Relaxed structures from a DFT study of interstitial Cu at the coherent twin boundary on (111) in Si (Fd-3m)

They can include metastable forms, forms that only their symmetry keeps from distorting, and reference structures, such as a clean host or a free molecule. Many lattices were held, and may come from another functional. Learned potentials proposed many of the starting structures, and made any amorphous part.

A periodic cell with the fault and a point defect at one site (1 Cu and 288 Si atoms, charge +1), relaxed in r2SCAN:
289
Lattice="11.54 -6.6626 0 0 13.3252 0 0 0 37.7229" pbc="T T T"
Si 9.62 -3.334 0.002
Si 7.699 -0.003 -0.002
Si 5.772 3.329 0.002
Si 9.618 3.327 -0.003
Si 0.002 6.663 -0.002
Si 3.85 6.663 -0.003
Si 7.694 6.66 -0.003
Si 1.926 9.992 0.002
Si 5.774 9.99 -0.002
Si 0.004 -0.003 2.35
Si 3.848 -0.003 2.35
Si 1.926 3.326 2.35
Si 9.619 -3.335 2.355
Si 7.697 -0.004 2.352
Si 5.772 3.327 2.355
Si 9.619 3.327 2.352
Si 0.002 6.66 2.352
Si 3.85 6.66 2.352
Si 7.695 6.659 2.352
Si 1.926 9.99 2.355
Si 5.773 9.989 2.352
Si 5.773 -1.114 3.132
Si 9.62 -1.114 3.136
Si 0.003 2.217 3.135
Si 3.849 2.217 3.135
Si 7.696 2.217 3.136
Si 1.926 5.548 3.132
Si 5.772 5.549 3.136
Si 9.62 5.549 3.132
Si 0.002 8.88 3.136
Si 3.85 8.88 3.136
Si 7.696 8.879 3.136
Si 1.926 12.212 3.135
Si 5.772 -1.115 5.487
Si 9.619 -1.115 5.49
Si 0.002 2.216 5.489
Si 3.848 2.216 5.489
Si 7.695 2.216 5.49
Si 1.925 5.547 5.487
Si 5.772 5.548 5.49
Si 9.619 5.548 5.487
Si 0.002 8.879 5.49
Si 3.849 8.879 5.49
Si 7.695 8.879 5.49
Si 1.925 12.211 5.489
Si 7.695 -2.225 6.27
Si 1.925 1.106 6.272
Si 5.772 1.106 6.27
Si 9.619 1.106 6.272
Si 0.003 4.437 6.27
Si 3.848 4.437 6.27
Si 7.696 4.438 6.27
Si 1.925 7.768 6.27
Si 5.772 7.769 6.272
Si 9.619 7.768 6.27
Si 0.002 11.1 6.27
Si 3.849 11.1 6.27
Si 7.694 -2.224 8.623
Si 1.924 1.107 8.624
Si 5.771 1.107 8.623
Si 9.618 1.107 8.623
Si 0.001 4.438 8.623
Si 3.847 4.438 8.623
Si 7.694 4.438 8.623
Si 1.924 7.769 8.622
Si 5.771 7.769 8.623
Si 9.618 7.769 8.623
Si 0.001 11.101 8.623
Si 3.848 11.101 8.623
Si 9.618 -3.335 9.408
Si 3.848 -0.004 9.409
Si 7.694 -0.004 9.408
Si 1.924 3.328 9.408
Si 5.771 3.328 9.408
Si 9.618 3.328 9.408
Si 0.001 6.659 9.408
Si 3.848 6.659 9.408
Si 7.694 6.659 9.408
Si 1.924 9.99 9.408
Si 5.771 9.99 9.409
Si 0.001 13.322 9.409
Si 9.616 -3.333 11.781
Si 3.847 -0.002 11.782
Si 7.693 -0.002 11.782
Si 1.923 3.329 11.781
Si 5.77 3.329 11.781
Si 9.617 3.329 11.781
Si 0 6.661 11.782
Si 3.846 6.661 11.781
Si 7.693 6.661 11.781
Si 1.923 9.992 11.781
Si 5.77 9.992 11.782
Si 0 13.323 11.782
Si 7.693 -2.223 12.567
Si 1.923 1.108 12.567
Si 5.77 1.108 12.567
Si 9.616 1.108 12.567
Si 0 4.44 12.567
Si 3.846 4.44 12.567
Si 7.693 4.44 12.567
Si 1.923 7.771 12.567
Si 5.77 7.771 12.567
Si 9.616 7.771 12.567
Si 0 11.102 12.567
Si 3.846 11.102 12.567
Si 9.616 -5.552 14.919
Si 3.845 -2.221 14.919
Si 7.692 -2.221 14.919
Si 11.539 -2.221 14.919
Si 1.922 1.111 14.919
Si 5.769 1.111 14.919
Si 9.616 1.111 14.919
Si 3.846 4.442 14.919
Si 7.692 4.442 14.919
Si 1.922 7.773 14.919
Si 5.769 7.773 14.919
Si -0.001 11.104 14.919
Si 7.692 -4.442 15.701
Si 1.922 -1.11 15.701
Si 5.769 -1.11 15.701
Si 9.615 -1.11 15.701
Si -0.001 2.221 15.701
Si 3.845 2.221 15.701
Si 7.692 2.221 15.701
Si 11.539 2.221 15.701
Si 1.922 5.552 15.7
Si 5.769 5.552 15.701
Si 9.616 5.552 15.701
Si 3.845 8.883 15.701
Si 7.692 -4.44 18.055
Si 11.539 -4.44 18.055
Si 1.922 -1.108 18.055
Si 5.768 -1.108 18.055
Si 9.615 -1.108 18.055
Si 3.845 2.223 18.055
Si 7.692 2.223 18.055
Si 11.538 2.223 18.055
Si 1.922 5.554 18.055
Si 5.768 5.554 18.055
Si 9.615 5.554 18.055
Si 3.845 8.885 18.055
Si 11.538 -6.661 18.838
Si 5.768 -3.329 18.838
Si 9.615 -3.329 18.837
Si 3.845 0.002 18.838
Si 7.691 0.002 18.838
Si 11.538 0.002 18.838
Si 1.921 3.333 18.838
Si 5.768 3.333 18.837
Si 9.615 3.334 18.837
Si 3.844 6.664 18.837
Si 7.692 6.665 18.837
Si 1.921 9.996 18.837
Si 11.538 -6.659 21.193
Si 5.768 -3.327 21.192
Si 9.616 -3.328 21.192
Si 3.845 0.004 21.193
Si 7.691 0.004 21.192
Si 11.539 0.003 21.192
Si 1.921 3.335 21.193
Si 5.767 3.334 21.191
Si 9.615 3.336 21.192
Si 3.844 6.666 21.192
Si 7.692 6.666 21.192
Si 1.922 9.998 21.191
Si 9.615 -5.548 21.976
Si 3.844 -2.217 21.976
Si 7.692 -2.218 21.974
Si 11.538 -2.218 21.976
Si 1.921 1.114 21.976
Si 5.767 1.114 21.976
Si 9.615 1.114 21.972
Si 3.845 4.445 21.976
Si 7.69 4.445 21.973
Si 11.538 4.445 21.976
Si 1.921 7.778 21.973
Si 5.768 7.777 21.972
Si 9.615 -5.548 24.331
Si 3.845 -2.217 24.331
Si 7.695 -2.218 24.328
Si 11.538 -2.217 24.331
Si 1.922 1.115 24.331
Si 5.769 1.115 24.331
Si 9.615 1.115 24.325
Si 3.846 4.446 24.331
Si 7.69 4.445 24.327
Si 1.922 7.78 24.327
Si 5.769 7.777 24.324
Si -0.001 11.108 24.331
Si 7.69 -4.439 25.111
Si 1.922 -1.105 25.115
Si 5.771 -1.108 25.107
Si 9.615 -1.104 25.111
Si 0 2.224 25.116
Si 3.844 2.225 25.116
Si 7.694 2.224 25.111
Si 11.536 2.224 25.111
Si 1.922 5.56 25.107
Si 5.768 5.559 25.111
Si 9.612 5.555 25.107
Si 3.847 8.887 25.111
Si 1.923 -1.108 27.471
Si 5.782 -1.114 27.458
Si 9.617 -1.101 27.463
Si -0.001 2.225 27.471
Si 3.847 2.225 27.471
Si 7.698 2.221 27.463
Si 11.534 2.222 27.463
Si 9.604 5.549 27.458
Si 1.923 5.571 27.458
Si 5.769 5.562 27.463
Si 3.852 8.885 27.463
Si 7.688 8.883 27.463
Si 9.61 -3.324 28.236
Si 3.86 -0.004 28.243
Si 5.776 3.338 28.236
Si 1.923 3.351 28.243
Si 11.527 6.659 28.243
Si 1.923 9.991 28.235
Si 5.77 -3.328 28.259
Si 7.694 0.003 28.259
Si 9.616 3.334 28.259
Si 0 6.667 28.259
Si 3.846 6.667 28.259
Si 7.692 6.666 28.259
Si 9.579 -3.308 30.601
Si 3.933 -0.048 30.618
Si 7.702 0.005 30.634
Si 11.534 0.007 30.634
Si 9.616 3.325 30.634
Si 1.923 3.433 30.618
Si 5.809 3.355 30.601
Si 11.456 6.615 30.618
Si 3.854 6.67 30.634
Si 7.686 6.668 30.634
Si 1.924 9.951 30.601
Si 5.772 9.988 30.634
Cu 1.925 1.113 30.911
Si 9.619 -1.104 31.437
Si 7.698 2.22 31.436
Si 11.536 2.222 31.436
Si 5.77 5.559 31.436
Si 3.852 8.885 31.437
Si 7.691 8.882 31.436
Si 11.467 -4.396 31.455
Si 5.821 -1.137 31.473
Si 3.922 2.266 31.455
Si 9.569 5.526 31.472
Si 1.925 5.612 31.472
Si 1.924 12.131 31.454
Si 7.693 -4.44 33.791
Si 11.531 -4.436 33.808
Si 5.775 -1.112 33.818
Si 9.616 -1.11 33.791
Si 3.859 2.227 33.808
Si 7.697 2.222 33.791
Si 1.925 5.555 33.818
Si 5.774 5.553 33.79
Si 9.616 5.551 33.818
Si 0.002 8.881 33.791
Si 3.848 8.881 33.791
Si 1.925 12.203 33.808
Si 7.701 -2.224 34.586
Si 11.536 -2.215 34.588
Si 1.926 1.111 34.566
Si 5.78 1.112 34.588
Si 9.619 1.11 34.576
Si 3.854 4.448 34.588
Si 7.69 4.438 34.586
Si 1.925 7.78 34.586
Si 5.772 7.773 34.576
Si 9.61 7.775 34.588
Si 0 11.096 34.588
Si 3.851 11.097 34.588
Si 7.698 -2.224 36.94
Si 1.926 1.108 36.928
Si 5.775 1.109 36.941
Si 9.619 1.108 36.933
Si 0.001 4.441 36.941
Si 3.851 4.441 36.941
Si 7.694 4.438 36.94
Si 1.926 7.773 36.94
Si 5.772 7.771 36.933
Si 9.617 7.771 36.941
Si 0.002 11.1 36.941
Si 3.85 11.1 36.941
Si 0.003 -0.002 37.717
Si 3.849 -0.002 37.717
Si 1.926 3.329 37.716

A periodic cell with the fault and a point defect at one site (1 Cu and 288 Si atoms, charge +1), relaxed in r2SCAN:
289
Lattice="11.54 -6.6626 0 0 13.3252 0 0 0 37.7229" pbc="T T T"
Si 11.536 -6.661 2.329
Si 9.611 -3.329 2.325
Si 3.846 -0.027 2.315
Si 7.696 0.002 2.329
Si 1.916 3.338 2.321
Si 5.777 3.338 2.321
Si 9.622 3.334 2.325
Si -0.001 6.661 2.326
Si 3.846 6.668 2.33
Si 7.693 6.661 2.327
Si 1.921 9.988 2.325
Si 5.771 9.988 2.325
Si 11.535 -4.437 3.107
Si 5.777 -1.118 3.107
Si 9.618 -1.11 3.114
Si 3.847 2.202 3.05
Si 7.698 2.225 3.107
Si 1.925 5.556 3.114
Si 5.768 5.556 3.114
Si 9.615 5.553 3.114
Si 0 8.88 3.113
Si 3.847 8.888 3.118
Si 7.693 8.88 3.113
Si 1.916 12.208 3.107
Si 3.846 2.272 5.39
Si 11.497 -4.389 5.462
Si 5.782 -1.122 5.461
Si 9.61 -1.099 5.469
Si 7.734 2.274 5.462
Si 1.921 5.571 5.468
Si 5.77 5.571 5.468
Si 9.622 5.564 5.469
Si 0.002 8.883 5.468
Si 3.846 8.898 5.474
Si 7.69 8.883 5.468
Si 1.91 12.203 5.461
Si 1.842 1.109 6.214
Si 5.849 1.109 6.215
Si 9.611 -5.547 6.264
Si 3.846 -2.203 6.267
Si 7.701 -2.227 6.259
Si 11.538 -2.186 6.271
Si 9.621 1.116 6.264
Si 11.531 4.435 6.259
Si 3.846 4.466 6.254
Si 7.694 4.477 6.27
Si 1.926 7.786 6.264
Si 5.766 7.786 6.264
Cu 3.845 1.165 7.463
Si 7.694 -2.257 8.611
Si 11.53 -2.213 8.622
Si 9.622 1.106 8.617
Si 3.846 4.421 8.613
Si 7.701 4.45 8.622
Si 11.537 4.405 8.611
Si 1.926 7.76 8.617
Si 5.765 7.76 8.617
Si 9.609 7.769 8.617
Si 3.846 11.08 8.625
Si 1.834 1.107 8.67
Si 5.857 1.107 8.67
Si 9.622 -3.342 9.417
Si 7.74 -0.056 9.427
Si 1.907 3.341 9.425
Si 5.784 3.341 9.425
Si 9.609 3.32 9.417
Si 3.846 6.646 9.41
Si 11.491 6.607 9.427
Si 0.002 6.664 9.417
Si 7.689 6.664 9.417
Si 1.922 9.975 9.416
Si 5.769 9.975 9.416
Si 3.846 -0.052 9.49
Si 5.77 -3.331 11.789
Si 9.618 -3.331 11.791
Si 3.846 0.023 11.848
Si 7.698 -0.007 11.8
Si 1.919 3.341 11.799
Si 5.772 3.341 11.799
Si 9.614 3.332 11.79
Si 0 6.668 11.79
Si 3.846 6.662 11.785
Si 7.691 6.668 11.79
Si 11.533 6.656 11.8
Si 1.922 9.994 11.789
Si 9.613 -5.55 12.581
Si 7.693 -2.227 12.583
Si 11.534 -2.213 12.582
Si 1.906 1.123 12.589
Si 5.785 1.123 12.589
Si 9.618 1.113 12.581
Si 3.845 4.446 12.583
Si 7.697 4.449 12.582
Si 11.538 4.436 12.583
Si 1.925 7.774 12.578
Si 5.766 7.774 12.578
Si 3.845 11.103 12.578
Si 9.616 -5.551 14.935
Si 3.846 -2.218 14.934
Si 7.693 -2.223 14.936
Si 11.538 -2.218 14.935
Si 1.918 1.113 14.941
Si 5.775 1.113 14.941
Si 9.616 1.111 14.935
Si 3.846 4.443 14.935
Si 7.694 4.445 14.935
Si 1.924 7.774 14.932
Si 5.768 7.773 14.932
Si -0.001 11.103 14.936
Si 11.535 -4.438 15.72
Si 1.921 -1.11 15.716
Si 5.771 -1.11 15.716
Si 9.615 -1.109 15.717
Si 3.846 2.222 15.715
Si 7.696 2.225 15.72
Si 1.922 5.554 15.716
Si 5.769 5.553 15.716
Si 9.617 5.553 15.717
Si 0.001 8.882 15.717
Si 3.846 8.884 15.715
Si 7.691 8.882 15.717
Si 7.693 -4.442 18.071
Si 11.539 -4.44 18.074
Si 1.923 -1.11 18.071
Si 5.77 -1.11 18.071
Si 9.616 -1.11 18.072
Si 3.847 2.221 18.071
Si 7.694 2.222 18.074
Si 1.923 5.553 18.071
Si 5.77 5.553 18.071
Si 9.617 5.553 18.072
Si 0 8.883 18.071
Si 3.847 8.885 18.07
Si 5.77 -3.331 18.854
Si 9.615 -3.331 18.855
Si 0 0.001 18.854
Si 3.846 0 18.853
Si 7.693 0.001 18.854
Si 1.923 3.332 18.853
Si 5.77 3.332 18.854
Si 9.618 3.332 18.855
Si 0 6.662 18.854
Si 3.846 6.663 18.853
Si 7.693 6.662 18.854
Si 1.923 9.994 18.853
Si 5.77 -3.332 21.208
Si 9.616 -3.331 21.209
Si 0.001 0 21.208
Si 3.847 0 21.208
Si 7.694 0 21.208
Si 1.924 3.331 21.208
Si 5.77 3.331 21.208
Si 9.618 3.331 21.209
Si 0 6.662 21.209
Si 3.847 6.663 21.208
Si 7.694 6.662 21.208
Si 1.924 9.994 21.208
Si 9.617 -5.553 21.991
Si 3.847 -2.221 21.99
Si 7.693 -2.221 21.991
Si 1.924 1.11 21.99
Si 5.77 1.11 21.99
Si 9.617 1.11 21.991
Si 0 4.441 21.99
Si 3.847 4.442 21.99
Si 7.694 4.441 21.99
Si 1.924 7.773 21.99
Si 5.77 7.773 21.99
Si 0.001 11.104 21.991
Si 9.617 -5.553 24.345
Si 3.847 -2.222 24.345
Si 7.694 -2.221 24.345
Si 1.924 1.11 24.345
Si 5.771 1.11 24.345
Si 9.617 1.11 24.345
Si 0.001 4.441 24.345
Si 3.847 4.441 24.345
Si 7.694 4.441 24.345
Si 1.924 7.772 24.345
Si 5.771 7.772 24.345
Si 0.001 11.104 24.345
Si 7.694 -4.442 25.126
Si 1.924 -1.111 25.126
Si 5.77 -1.111 25.126
Si 9.617 -1.111 25.126
Si 0.001 2.22 25.126
Si 3.847 2.22 25.126
Si 7.694 2.22 25.126
Si 1.924 5.552 25.126
Si 5.771 5.552 25.126
Si 9.617 5.551 25.126
Si 0.001 8.883 25.126
Si 3.847 8.883 25.126
Si 7.694 -4.442 27.479
Si 1.925 -1.111 27.479
Si 5.771 -1.111 27.479
Si 9.618 -1.111 27.479
Si 0.001 2.22 27.479
Si 3.848 2.22 27.479
Si 7.694 2.22 27.479
Si 1.924 5.552 27.479
Si 5.771 5.552 27.479
Si 9.618 5.552 27.479
Si 0.001 8.883 27.479
Si 3.848 8.883 27.479
Si 5.771 -3.332 28.264
Si 9.618 -3.332 28.264
Si 0.001 -0.001 28.264
Si 3.848 0 28.264
Si 7.694 -0.001 28.264
Si 1.924 3.331 28.264
Si 5.771 3.331 28.264
Si 9.618 3.331 28.264
Si 0.001 6.662 28.264
Si 3.848 6.662 28.264
Si 7.694 6.662 28.264
Si 1.924 9.993 28.264
Si 5.771 -3.332 30.637
Si 9.618 -3.331 30.637
Si 0.001 0 30.637
Si 3.848 0 30.637
Si 7.694 0 30.637
Si 1.924 3.331 30.637
Si 5.771 3.331 30.637
Si 9.618 3.331 30.637
Si 0.001 6.663 30.637
Si 3.848 6.662 30.636
Si 7.694 6.663 30.637
Si 1.924 9.994 30.637
Si 7.695 -4.442 31.423
Si 1.925 -1.11 31.422
Si 5.771 -1.11 31.422
Si 9.618 -1.11 31.422
Si 0.001 2.221 31.422
Si 3.848 2.221 31.423
Si 7.695 2.221 31.422
Si 1.924 5.552 31.422
Si 5.771 5.552 31.422
Si 9.618 5.552 31.422
Si 0.001 8.884 31.423
Si 3.848 8.883 31.421
Si 7.694 -4.441 33.775
Si 1.924 -1.11 33.774
Si 5.77 -1.11 33.774
Si 9.617 -1.11 33.775
Si 0 2.221 33.775
Si 3.847 2.222 33.776
Si 7.694 2.221 33.775
Si 1.924 5.552 33.774
Si 5.771 5.552 33.774
Si 9.618 5.553 33.775
Si 0.001 8.884 33.776
Si 3.847 8.882 33.773
Si 9.617 -5.552 34.557
Si 3.847 -2.222 34.554
Si 7.694 -2.22 34.557
Si 1.924 1.111 34.557
Si 5.771 1.111 34.557
Si 9.618 1.111 34.557
Si 0 4.442 34.556
Si 3.847 4.443 34.557
Si 7.695 4.442 34.555
Si 1.924 7.773 34.557
Si 5.771 7.773 34.557
Si 0.001 11.105 34.557
Si 9.616 -5.551 36.912
Si 7.693 -2.219 36.912
Si 11.538 -2.219 36.909
Si 1.922 1.111 36.911
Si 5.771 1.111 36.911
Si 9.618 1.112 36.912
Si 3.847 4.445 36.912
Si 7.696 4.443 36.909
Si 1.923 7.773 36.911
Si 5.77 7.773 36.911
Si 0.001 11.106 36.912
Si 3.847 11.1 36.907
Si 5.771 -3.332 37.693
Si 9.615 -3.33 37.694
Si -0.001 0.002 37.696
Si 3.847 -0.005 37.685
Si 7.694 0.002 37.696
Si 1.922 3.333 37.69
Si 5.771 3.333 37.689
Si 9.618 3.333 37.694
Si 0 6.663 37.695
Si 3.847 6.666 37.697
Si 7.694 6.663 37.695
Si 1.923 9.993 37.693

A periodic cell with the fault and a point defect at one site (1 Cu and 288 Si atoms, charge +1), relaxed in r2SCAN:
289
Lattice="11.54 -6.6626 0 0 13.3252 0 0 0 37.7229" pbc="T T T"
Si 5.766 -3.328 2.322
Si 9.618 -3.329 2.327
Si 0 0 2.32
Si 3.849 -0.002 2.327
Si 7.694 0 2.327
Si 1.923 3.334 2.327
Si 5.775 3.334 2.322
Si 9.615 3.331 2.327
Si 0 6.657 2.322
Si 3.847 6.663 2.327
Si 7.692 6.661 2.327
Si 1.926 9.994 2.327
Si 7.691 -4.44 3.098
Si 1.919 -1.108 3.106
Si 5.772 -1.11 3.113
Si 9.617 -1.109 3.113
Si 0.001 2.216 3.106
Si 3.85 2.223 3.098
Si 7.693 2.22 3.113
Si 1.924 5.553 3.113
Si 5.769 5.552 3.113
Si 9.621 5.555 3.106
Si 0.001 8.88 3.098
Si 3.848 8.883 3.113
Si 7.644 -4.413 5.449
Si 3.899 2.251 5.448
Si 0.001 8.826 5.448
Si 1.936 -1.117 5.464
Si 5.767 -1.107 5.467
Si 9.616 -1.115 5.467
Si 0.001 2.236 5.463
Si 7.699 2.223 5.467
Si 1.925 5.548 5.467
Si 9.604 5.545 5.463
Si 5.774 5.557 5.467
Si 3.842 8.886 5.467
Si 9.559 -5.519 6.24
Si 1.985 1.147 6.239
Si 0 11.036 6.24
Si 3.854 -2.224 6.27
Si 7.69 -2.208 6.265
Si 5.784 1.108 6.265
Si 9.609 1.101 6.265
Si 7.686 4.438 6.27
Si 0 4.45 6.27
Si 3.851 4.455 6.265
Si 1.933 7.764 6.265
Si 5.758 7.771 6.265
Cu 0.007 0.001 7.016
Si 9.601 -5.543 8.626
Si 3.853 -2.224 8.618
Si 7.692 -2.22 8.617
Si 1.938 1.119 8.626
Si 5.771 1.111 8.617
Si 9.616 1.109 8.617
Si -0.001 4.45 8.618
Si 3.847 4.443 8.617
Si 7.686 4.438 8.618
Si 1.923 7.772 8.617
Si 5.768 7.774 8.617
Si -0.001 11.087 8.626
Si 5.774 -3.333 9.412
Si 9.62 -3.319 9.41
Si 3.854 -0.009 9.41
Si 7.693 0 9.41
Si 1.919 3.344 9.41
Si 5.765 3.329 9.411
Si 9.604 3.329 9.41
Si 0 6.668 9.411
Si 3.846 6.663 9.41
Si 7.684 6.654 9.41
Si 1.935 9.992 9.41
Si -0.001 0 9.465
Si 5.77 -3.331 11.784
Si 9.616 -3.327 11.784
Si -0.001 0.001 11.84
Si 3.849 -0.002 11.783
Si 7.693 0.001 11.783
Si 1.922 3.336 11.784
Si 5.768 3.331 11.784
Si 9.612 3.33 11.784
Si -0.001 6.664 11.784
Si 3.846 6.663 11.783
Si 7.689 6.661 11.784
Si 1.926 9.993 11.783
Si 9.604 -5.545 12.577
Si 3.847 -2.221 12.573
Si 7.691 -2.219 12.572
Si 1.934 1.118 12.577
Si 5.77 1.111 12.572
Si 9.615 1.109 12.572
Si -0.001 4.444 12.573
Si 3.847 4.443 12.572
Si 7.69 4.441 12.573
Si 11.539 4.428 12.577
Si 1.923 7.772 12.572
Si 5.767 7.774 12.572
Si 9.614 -5.551 14.931
Si 3.846 -2.22 14.926
Si 7.692 -2.22 14.925
Si 1.923 1.112 14.931
Si 5.769 1.111 14.925
Si 9.615 1.111 14.925
Si -0.001 4.443 14.926
Si 3.845 4.443 14.925
Si 7.691 4.442 14.926
Si 11.539 4.441 14.931
Si 1.923 7.774 14.925
Si 5.769 7.773 14.925
Si 7.69 -4.44 15.71
Si 11.539 -4.44 15.709
Si 1.923 -1.11 15.709
Si 5.769 -1.11 15.708
Si 9.615 -1.11 15.708
Si 3.848 2.223 15.71
Si 7.692 2.221 15.708
Si 11.539 2.219 15.71
Si 1.922 5.553 15.708
Si 5.768 5.553 15.708
Si 9.614 5.552 15.709
Si 3.845 8.884 15.709
Si 7.692 -4.441 18.065
Si 1.922 -1.11 18.064
Si 5.769 -1.11 18.064
Si 9.615 -1.11 18.064
Si -0.001 2.222 18.064
Si 3.846 2.222 18.065
Si 7.692 2.221 18.063
Si 1.922 5.553 18.064
Si 5.769 5.553 18.063
Si 9.616 5.553 18.064
Si -0.001 8.884 18.065
Si 3.846 8.884 18.064
Si 11.539 -6.662 18.847
Si 5.768 -3.33 18.847
Si 9.615 -3.33 18.847
Si 3.846 0.001 18.847
Si 7.692 0.001 18.847
Si 11.539 0 18.847
Si 1.922 3.332 18.847
Si 5.769 3.332 18.847
Si 9.615 3.332 18.847
Si 3.845 6.663 18.847
Si 7.692 6.663 18.847
Si 1.922 9.994 18.847
Si 5.77 -3.331 21.202
Si 9.616 -3.331 21.202
Si 0 0.001 21.202
Si 3.846 0.001 21.202
Si 7.693 0.001 21.202
Si 1.923 3.332 21.202
Si 5.77 3.332 21.202
Si 9.616 3.332 21.202
Si 0 6.663 21.202
Si 3.846 6.663 21.202
Si 7.693 6.663 21.202
Si 1.923 9.995 21.202
Si 9.616 -5.552 21.984
Si 3.846 -2.22 21.985
Si 7.693 -2.22 21.985
Si 1.923 1.111 21.984
Si 5.769 1.111 21.985
Si 9.616 1.111 21.985
Si -0.001 4.442 21.985
Si 3.846 4.442 21.985
Si 7.693 4.442 21.985
Si 1.923 7.774 21.985
Si 5.769 7.774 21.985
Si -0.001 11.105 21.985
Si 9.617 -5.552 24.339
Si 3.847 -2.22 24.34
Si 7.694 -2.22 24.339
Si 1.924 1.111 24.339
Si 5.77 1.111 24.339
Si 9.617 1.111 24.339
Si 0 4.442 24.34
Si 3.847 4.442 24.339
Si 7.694 4.442 24.339
Si 1.924 7.773 24.34
Si 5.77 7.774 24.339
Si 0 11.105 24.339
Si 7.693 -4.441 25.122
Si 1.923 -1.11 25.122
Si 5.77 -1.11 25.122
Si 9.617 -1.11 25.122
Si 0 2.221 25.121
Si 3.847 2.221 25.122
Si 7.694 2.221 25.122
Si 1.924 5.552 25.122
Si 5.77 5.553 25.122
Si 9.617 5.553 25.122
Si 0 8.884 25.122
Si 3.847 8.884 25.122
Si 7.694 -4.441 27.475
Si 1.924 -1.11 27.474
Si 5.771 -1.11 27.475
Si 9.618 -1.11 27.475
Si 0.001 2.221 27.474
Si 3.848 2.221 27.474
Si 7.694 2.221 27.474
Si 1.924 5.552 27.475
Si 5.771 5.553 27.474
Si 9.617 5.553 27.474
Si 0.001 8.884 27.475
Si 3.848 8.884 27.475
Si 5.771 -3.331 28.261
Si 9.618 -3.331 28.261
Si 0.001 0 28.26
Si 3.847 0 28.261
Si 7.694 0 28.261
Si 1.924 3.331 28.261
Si 5.771 3.332 28.26
Si 9.618 3.332 28.261
Si 0.001 6.663 28.261
Si 3.848 6.663 28.261
Si 7.694 6.663 28.261
Si 1.924 9.994 28.261
Si 5.771 -3.331 30.634
Si 9.618 -3.331 30.634
Si 0.001 0 30.634
Si 3.848 0 30.634
Si 7.694 0 30.634
Si 1.924 3.331 30.634
Si 5.771 3.331 30.634
Si 9.617 3.331 30.634
Si 0.001 6.663 30.634
Si 3.848 6.663 30.634
Si 7.694 6.663 30.634
Si 1.924 9.994 30.634
Si 7.695 -4.442 31.42
Si 1.924 -1.11 31.42
Si 5.771 -1.111 31.42
Si 9.618 -1.11 31.42
Si 0.001 2.221 31.42
Si 3.848 2.221 31.42
Si 7.694 2.221 31.42
Si 1.924 5.553 31.42
Si 5.771 5.552 31.42
Si 9.618 5.552 31.42
Si 0.001 8.884 31.42
Si 3.848 8.883 31.42
Si 7.694 -4.442 33.773
Si 1.924 -1.11 33.772
Si 5.771 -1.111 33.773
Si 9.617 -1.11 33.773
Si 0.001 2.22 33.773
Si 3.847 2.221 33.773
Si 7.694 2.22 33.773
Si 1.924 5.552 33.773
Si 5.77 5.552 33.773
Si 9.618 5.552 33.772
Si 0.001 8.883 33.773
Si 3.848 8.883 33.773
Si 9.617 -5.552 34.555
Si 3.847 -2.221 34.554
Si 7.695 -2.221 34.556
Si 1.924 1.11 34.555
Si 5.771 1.11 34.556
Si 9.617 1.111 34.556
Si 0.001 4.441 34.554
Si 3.847 4.441 34.556
Si 7.695 4.442 34.554
Si 1.924 7.773 34.556
Si 5.771 7.772 34.556
Si 0.001 11.104 34.555
Si 9.616 -5.552 36.91
Si 3.847 -2.221 36.909
Si 7.694 -2.221 36.911
Si 1.925 1.111 36.91
Si 5.771 1.11 36.911
Si 9.617 1.11 36.911
Si 0.001 4.441 36.909
Si 3.847 4.442 36.911
Si 7.694 4.442 36.909
Si 1.924 7.773 36.911
Si 5.77 7.772 36.911
Si 0 11.103 36.91
Si 5.77 -3.331 37.691
Si 9.618 -3.332 37.694
Si 0 0 37.689
Si 3.847 -0.001 37.694
Si 7.694 0 37.695
Si 1.923 3.331 37.694
Si 5.771 3.331 37.691
Si 9.617 3.332 37.694
Si 0.001 6.661 37.691
Si 3.847 6.662 37.695
Si 7.694 6.662 37.694
Si 1.924 9.995 37.694
